Relaxed surfaces of CdGe3O7 (C2)

Miller indices refer to the conventional cell with roughly a = 6.7 Å, b = 8.4 Å, c = 4.8 Å, beta = 103.0°. A slab's termination, or an adsorbate's site, needn't be the most stable one. Unless it was free, the lattice is the bulk crystal's, which may come from another functional.

A (001) slab (6 Cd, 18 Ge and 42 O atoms), relaxed in r2SCAN with the first 26 atoms held:
66
Lattice="6.7571 0 0 0 8.2578 0 0 0 28.2323" pbc="T T F"
Cd 2.459 1.879 11.807
Ge 5.837 2.724 11.807
Cd 5.837 6.008 11.807
Ge 2.459 6.853 11.807
O 4.182 2.863 12.674
O 0.803 6.992 12.674
O 6.727 1.5 12.916
O 3.349 5.629 12.916
O 2.935 0.07 12.997
O 6.313 4.198 12.997
Ge 3.552 4.118 13.743
Ge 0.174 8.247 13.743
O 1.999 3.35 14.116
O 5.377 7.479 14.116
Ge 0.446 4.118 14.489
Ge 3.824 8.247 14.489
O 1.063 0.07 15.235
O 4.441 4.198 15.235
O 4.028 1.5 15.316
O 0.649 5.629 15.316
O 6.573 2.863 15.559
O 3.195 6.992 15.559
Cd 1.539 1.879 16.425
Ge 4.918 2.724 16.425
Cd 4.918 6.008 16.425
Ge 1.539 6.853 16.425
O 1.201 1.246 8.069
O 1.695 6.561 8.163
O 5.598 2.584 8.266
O 0.88 4.223 8.291
Cd 6.095 5.82 8.318
O 4.019 4.942 8.448
O 3.676 0.161 8.481
Ge 0.509 2.592 8.924
Ge 1.953 8.148 8.877
Ge 2.3 5.059 9.082
Ge 4.437 3.33 9.334
O 6.277 7.607 9.425
O 2.732 3.194 9.631
Ge 4.751 0.028 9.843
O 1.954 0.009 10.628
O 4.755 1.624 10.622
O 5.351 4.122 10.63
O 0.546 2.486 10.693
O 1.808 5.548 10.702
O 4.163 7.046 10.967
O 3.213 2.917 17.265
O 5.568 1.419 17.53
O 0.073 6.615 17.539
O 5.423 4.138 17.604
O 2.621 5.753 17.611
O 2.026 8.251 17.602
Ge 2.625 4.157 18.389
O 4.644 7.323 18.601
O 1.099 3.478 18.808
Ge 2.939 7.459 18.899
Ge 5.077 0.93 19.151
Ge 0.11 6.72 19.308
Ge 5.423 4.019 19.355
O 3.357 0.813 19.784
O 3.7 4.29 19.751
O 6.496 0.094 19.941
Cd 1.281 1.691 19.914
O 1.778 6.712 19.967
O 5.681 2.432 20.069
O 6.175 5.375 20.164

A (001) slab (3 Cd, 9 Ge and 21 O atoms), relaxed in r2SCAN with the first 14 atoms held:
33
Lattice="5.335 0 0 -1.0559 5.2295 0 0 0 28.1512" pbc="T T F"
O 2.071 0.532 11.484
O 4.738 1.638 11.726
O 2.387 3.027 11.807
Ge 0.701 0.839 12.554
O -0.745 4.381 12.927
Ge 3.013 3.665 13.3
O 1.202 1.578 14.046
O 1.972 4.779 14.127
O 3.585 2.383 14.369
Ge 2.645 1.013 15.235
Cd 0.103 3.093 15.235
O 0.432 5.05 16.102
O 4.155 0.927 16.344
O 1.805 2.315 16.425
O 3.114 2.494 7.175
O -0.244 4.968 7.771
Ge 2.217 1.018 7.955
Ge 3.678 3.898 8.168
O 2.353 5.037 8.722
O 1.909 1.946 9.458
O 4.203 3.118 9.711
Cd 0.813 3.848 10.342
Ge 3.22 1.859 10.772
Ge 0.107 0.117 17.215
O 4.065 3.621 17.274
Ge 2.623 2.811 17.883
O 1.653 3.954 18.719
O 3.161 1.439 18.761
O 0.54 0.598 18.853
Ge 0.666 4.839 19.861
Cd 4.114 1.881 20.589
O -0.321 3.713 20.753
O 2.569 0.514 21.081
